Relaxed surfaces of Hf2B3Cd (P-3m1)

Miller indices refer to the conventional cell with roughly a = 3.1 Å, c = 17.8 Å. A slab's termination, or an adsorbate's site, needn't be the most stable one. Unless it was free, the lattice is the bulk crystal's, which may come from another functional.

A (0001) slab (6 B, 2 Cd and 4 Hf atoms), relaxed in r2SCAN:
12
Lattice="3.1488 0 0 -1.5744 2.7269 0 0 0 30.3401" pbc="T T F"
Cd 0 1.818 7.453
Hf 0 0 10.008
B 1.574 0.909 11.679
B 0 1.818 11.69
Hf 0 0 13.424
B 1.574 0.909 15.167
B 0 1.818 15.173
Hf 0 0 16.916
B 1.574 0.909 18.65
B 0 1.818 18.661
Hf 0 0 20.332
Cd 1.574 0.909 22.887
